Relaxed crystal structures

Hf2V3Ru (P63/mmc), relaxed in r2SCAN:
{"group": "P6_3/mmc", "cell": {"a": 5.224, "c": 8.18}, "sites": [["Hf", "4f", "1/3", "2/3", 0.0605], ["V", "6h", 0.8302, 0.6604, 0.25], ["Ru", "2a", 0, 0, 0]]}

Hf2BSe (P63/mmc), relaxed in r2SCAN:
{"group": "P6_3/mmc", "cell": {"a": 3.532, "c": 12.512}, "sites": [["Hf", "4f", "1/3", "2/3", 0.0989], ["B", "2a", 0, 0, 0], ["Se", "2d", "1/3", "2/3", 0.75]]}

Hf2TiB6 (P63/mmc), relaxed in r2SCAN:
{"group": "P6_3/mmc", "cell": {"a": 5.37, "c": 6.827}, "sites": [["Hf", "2b", 0, 0, 0.25], ["Hf", "2d", "1/3", "2/3", 0.75], ["Ti", "2c", "1/3", "2/3", 0.25], ["B", "12i", 0.3351, 0, 0]]}

Hf2TaB6 (P63/mmc), relaxed in r2SCAN:
{"group": "P6_3/mmc", "cell": {"a": 5.398, "c": 6.84}, "sites": [["Hf", "2b", 0, 0, 0.25], ["Hf", "2d", "1/3", "2/3", 0.75], ["Ta", "2c", "1/3", "2/3", 0.25], ["B", "12i", 0.3341, 0, 0]]}

ScHf2B6 (P63/mmc), relaxed in r2SCAN:
{"group": "P6_3/mmc", "cell": {"a": 5.436, "c": 6.969}, "sites": [["Hf", "2b", 0, 0, 0.25], ["Hf", "2d", "1/3", "2/3", 0.75], ["Sc", "2c", "1/3", "2/3", 0.25], ["B", "12i", 0.3335, 0, 0]]}

Hf2ZrB6 (P63/mmc), relaxed in r2SCAN:
{"group": "P6_3/mmc", "cell": {"a": 5.45, "c": 7.01}, "sites": [["Hf", "2b", 0, 0, 0.25], ["Hf", "2d", "1/3", "2/3", 0.75], ["Zr", "2c", "1/3", "2/3", 0.25], ["B", "12i", 0.3327, 0, 0]]}
